Relaxed crystal structures

BeCN2 (Pmma), relaxed in r2SCAN:
{"group": "Pmma", "cell": {"a": 6.755, "b": 2.464, "c": 4.555}, "sites": [["Be", "2f", 0.25, 0.5, 0.323], ["C", "2e", 0.25, 0, 0.8419], ["N", "2f", 0.25, 0.5, 0.6807], ["N", "2e", 0.25, 0, 0.1244]]}

BeCN2 (Pnma), relaxed in r2SCAN:
{"group": "Pnma", "cell": {"a": 4.319, "b": 6.707, "c": 5.221}, "sites": [["Be", "4c", 0.0956, 0.25, 0.6262], ["C", "4c", 0.5807, 0.25, 0.366], ["N", "4c", 0.907, 0.25, 0.3553], ["N", "4c", 0.4549, 0.25, 0.5925]]}

BeCN2 (Pnma), relaxed in r2SCAN:
{"group": "Pnma", "cell": {"a": 8.647, "b": 6.726, "c": 5.204}, "sites": [["Be", "4c", 0.0798, 0.25, 0.25], ["Be", "4c", 0.3348, 0.25, 0.0152], ["C", "4c", 0.0891, 0.25, 0.7668], ["C", "4c", 0.3369, 0.25, 0.5232], ["N", "4c", 0.1598, 0.25, 0.9834], ["N", "4c", 0.1711, 0.25, 0.5349], ["N", "4c", 0.3998, 0.25, 0.2952], ["N", "4c", 0.4269, 0.25, 0.7484]]}

BeCN2 (Pbcm), relaxed in r2SCAN:
{"group": "Pbcm", "cell": {"a": 4.513, "b": 7.042, "c": 4.818}, "sites": [["Be", "4c", 0.2401, 0.25, 0], ["C", "4d", 0.2828, 0.731, 0.25], ["N", "4c", 0.8781, 0.25, 0], ["N", "4d", 0.4362, 0.1915, 0.25]]}

BeCN2 (P-1), relaxed in r2SCAN:
{"group": "P-1", "cell": {"a": 5.172, "b": 6.884, "c": 15.04, "alpha": 90.2, "beta": 87.58, "gamma": 90.38}, "sites": [["Be", "2i", 0.6097, 0.2594, 0.5288], ["Be", "2i", 0.8278, 0.2349, 0.6725], ["Be", "2i", 0.0347, 0.2509, 0.8167], ["Be", "2i", 0.2407, 0.2503, 0.9588], ["Be", "2i", 0.4483, 0.2431, 0.1006], ["Be", "2i", 0.6574, 0.267, 0.2471], ["Be", "2i", 0.876, 0.2397, 0.3904], ["C", "2i", 0.1202, 0.2469, 0.53], ["C", "2i", 0.346, 0.2542, 0.6725], ["C", "2i", 0.5537, 0.2335, 0.8141], ["C", "2i", 0.7595, 0.2642, 0.9561], ["C", "2i", 0.9643, 0.236, 0.0982], ["C", "2i", 0.173, 0.2643, 0.239], ["C", "2i", 0.3653, 0.2481, 0.3832], ["N", "2i", 0.12, 0.2445, 0.6247], ["N", "2i", 0.3227, 0.2451, 0.7666], ["N", "2i", 0.5291, 0.2494, 0.9081], ["N", "2i", 0.7346, 0.2484, 0.05], ["N", "2i", 0.9413, 0.2542, 0.1922], ["N", "2i", 0.1459, 0.2514, 0.3325], ["N", "2i", 0.3447, 0.2492, 0.4773], ["N", "2i", 0.5657, 0.2756, 0.6302], ["N", "2i", 0.7757, 0.2014, 0.7737], ["N", "2i", 0.9818, 0.2999, 0.9161], ["N", "2i", 0.1861, 0.2009, 0.058], ["N", "2i", 0.3982, 0.2896, 0.2001], ["N", "2i", 0.6019, 0.2424, 0.3492], ["N", "2i", 0.8979, 0.2423, 0.4929]]}

BeCN2 (P-1), relaxed in r2SCAN:
{"group": "P-1", "cell": {"a": 5.164, "b": 6.911, "c": 19.422, "alpha": 90.1, "beta": 96.6, "gamma": 90.32}, "sites": [["Be", "2i", 0.1186, 0.26, 0.5227], ["Be", "2i", 0.4026, 0.2353, 0.6346], ["Be", "2i", 0.6754, 0.2499, 0.7469], ["Be", "2i", 0.9465, 0.2499, 0.8575], ["Be", "2i", 0.2172, 0.2498, 0.9681], ["Be", "2i", 0.488, 0.2504, 0.0788], ["Be", "2i", 0.7606, 0.2442, 0.1892], ["Be", "2i", 0.0367, 0.2672, 0.3031], ["Be", "2i", 0.3212, 0.2379, 0.4148], ["C", "2i", 0.6296, 0.2465, 0.5235], ["C", "2i", 0.9208, 0.2551, 0.6345], ["C", "2i", 0.1931, 0.233, 0.7447], ["C", "2i", 0.4637, 0.2643, 0.8554], ["C", "2i", 0.734, 0.2355, 0.966], ["C", "2i", 0.0052, 0.2643, 0.0766], ["C", "2i", 0.2753, 0.2361, 0.1872], ["C", "2i", 0.5485, 0.2649, 0.2969], ["C", "2i", 0.8073, 0.247, 0.4092], ["N", "2i", 0.6728, 0.2444, 0.5972], ["N", "2i", 0.9404, 0.2452, 0.7077], ["N", "2i", 0.2114, 0.2492, 0.8179], ["N", "2i", 0.4818, 0.2494, 0.9286], ["N", "2i", 0.7525, 0.2503, 0.0392], ["N", "2i", 0.0235, 0.2489, 0.1497], ["N", "2i", 0.2953, 0.2542, 0.2604], ["N", "2i", 0.5643, 0.2509, 0.3696], ["N", "2i", 0.8301, 0.2487, 0.4824], ["N", "2i", 0.1214, 0.2782, 0.6016], ["N", "2i", 0.3968, 0.1998, 0.7133], ["N", "2i", 0.6679, 0.2996, 0.8242], ["N", "2i", 0.9378, 0.2006, 0.9347], ["N", "2i", 0.2094, 0.2997, 0.0454], ["N", "2i", 0.4791, 0.2005, 0.156], ["N", "2i", 0.7559, 0.2919, 0.2666], ["N", "2i", 0.0282, 0.2402, 0.3826], ["N", "2i", 0.39, 0.2413, 0.4946]]}
